Relaxed crystal structures

In3As2P (I-4m2), relaxed in r2SCAN+rVV10:
{"group": "I-4m2", "cell": {"a": 4.253, "c": 18.051}, "sites": [["In", "4f", 0, 0.5, 0.0798], ["In", "2d", 0, 0.5, 0.75], ["As", "4e", 0, 0, 0.3351], ["P", "2a", 0, 0, 0]]}

In3As2P (Cmc21), relaxed in r2SCAN+rVV10:
{"group": "Cmc2_1", "cell": {"a": 12.731, "b": 7.35, "c": 6.975}, "sites": [["In", "4a", 0, 0.3405, 0.005], ["In", "8b", 0.163, 0.8294, 0.9939], ["P", "4a", 0, 0.3361, 0.3722], ["As", "8b", 0.1655, 0.8323, 0.3718]]}

In2AsP (Cmmm), relaxed in r2SCAN+rVV10:
{"group": "Cmmm", "cell": {"a": 10.224, "b": 10.406, "c": 4.242}, "sites": [["In", "4g", 0.1824, 0, 0], ["In", "4j", 0, 0.3271, 0.5], ["As", "4i", 0, 0.1824, 0], ["P", "4h", 0.319, 0, 0.5]]}

In2AsP (P2/m), relaxed in r2SCAN+rVV10:
{"group": "P2/m", "cell": {"a": 6.979, "b": 4.242, "c": 7.331, "beta": 91.1}, "sites": [["In", "2m", 0.1371, 0, 0.2202], ["As", "2m", 0.7675, 0, 0.1337], ["P", "2n", 0.2728, 0.5, 0.3638], ["In", "2n", 0.3682, 0.5, 0.708]]}

In3As2P (Imm2), relaxed in r2SCAN+rVV10:
{"group": "Imm2", "cell": {"a": 12.762, "b": 4.252, "c": 6.015}, "sites": [["In", "2b", 0, 0.5, 0.2354], ["In", "4c", 0.8374, 0, 0.7499], ["P", "2a", 0, 0, -0.0036], ["As", "4c", 0.3339, 0, 0.9942]]}

Cd2As3P (C2), relaxed in r2SCAN+rVV10:
{"group": "C2", "cell": {"a": 9.066, "b": 8.054, "c": 4.636, "beta": 121.18}, "sites": [["Cd", "4c", 0.7627, 0, 0.3926], ["As", "4c", 0.8077, 0.2543, 0.0532], ["As", "2b", 0, 0.4456, 0.5], ["P", "2a", 0, 0.0843, 0]]}

Zn3AsP (Pmm2), relaxed in r2SCAN+rVV10:
{"group": "Pmm2", "cell": {"a": 3.966, "b": 4.022, "c": 5.855}, "sites": [["Zn", "1a", 0, 0, 0], ["Zn", "1d", 0.5, 0.5, -0.0083], ["Zn", "1a", 0, 0, 0.5112], ["As", "1b", 0, 0.5, 0.2588], ["P", "1c", 0.5, 0, 0.7508]]}

In3As2P (P3m1), relaxed in r2SCAN+rVV10:
{"group": "P3m1", "cell": {"a": 4.253, "c": 10.424}, "sites": [["P", "1a", 0, 0, 0], ["In", "1a", 0, 0, 0.2449], ["As", "1b", "1/3", "2/3", 0.3318], ["In", "1b", "1/3", "2/3", 0.584], ["As", "1c", "2/3", "1/3", 0.6707], ["In", "1c", "2/3", "1/3", 0.9233]]}

In5As3P2 (R3m), relaxed in r2SCAN+rVV10:
{"group": "R3m", "cell": {"a": 4.242, "c": 52.036}, "sites": [["P", "3a", 0, 0, 0], ["In", "3a", 0, 0, 0.049], ["As", "3a", 0, 0, 0.3999], ["In", "3a", 0, 0, 0.4504], ["As", "3a", 0, 0, 0.8013], ["In", "3a", 0, 0, 0.8519], ["P", "3a", 0, 0, 0.2007], ["In", "3a", 0, 0, 0.2497], ["As", "3a", 0, 0, 0.6006], ["In", "3a", 0, 0, 0.6512]]}

In5As3P2 (C2), relaxed in r2SCAN+rVV10:
{"group": "C2", "cell": {"a": 13.415, "b": 6.002, "c": 9.489, "beta": 134.98}, "sites": [["As", "2a", 0, 0, 0], ["P", "4c", 0.1998, -0.0002, 0.5981], ["As", "4c", 0.4017, -0.0002, 0.2034], ["In", "4c", 0.1059, 0.2499, 0.3075], ["In", "4c", 0.298, 0.2426, 0.8942], ["In", "2b", 0, 0.7635, 0.5]]}

In5As3P2 (Imm2), relaxed in r2SCAN+rVV10:
{"group": "Imm2", "cell": {"a": 21.218, "b": 4.243, "c": 6.003}, "sites": [["As", "2a", 0, 0, 0], ["As", "4c", 0.2001, 0, 0.0003], ["P", "4c", 0.4014, 0, 0.002], ["In", "2b", 0, 0.5, 0.2571], ["In", "4c", 0.6967, 0, 0.7565], ["In", "4c", 0.8998, 0, 0.7424]]}
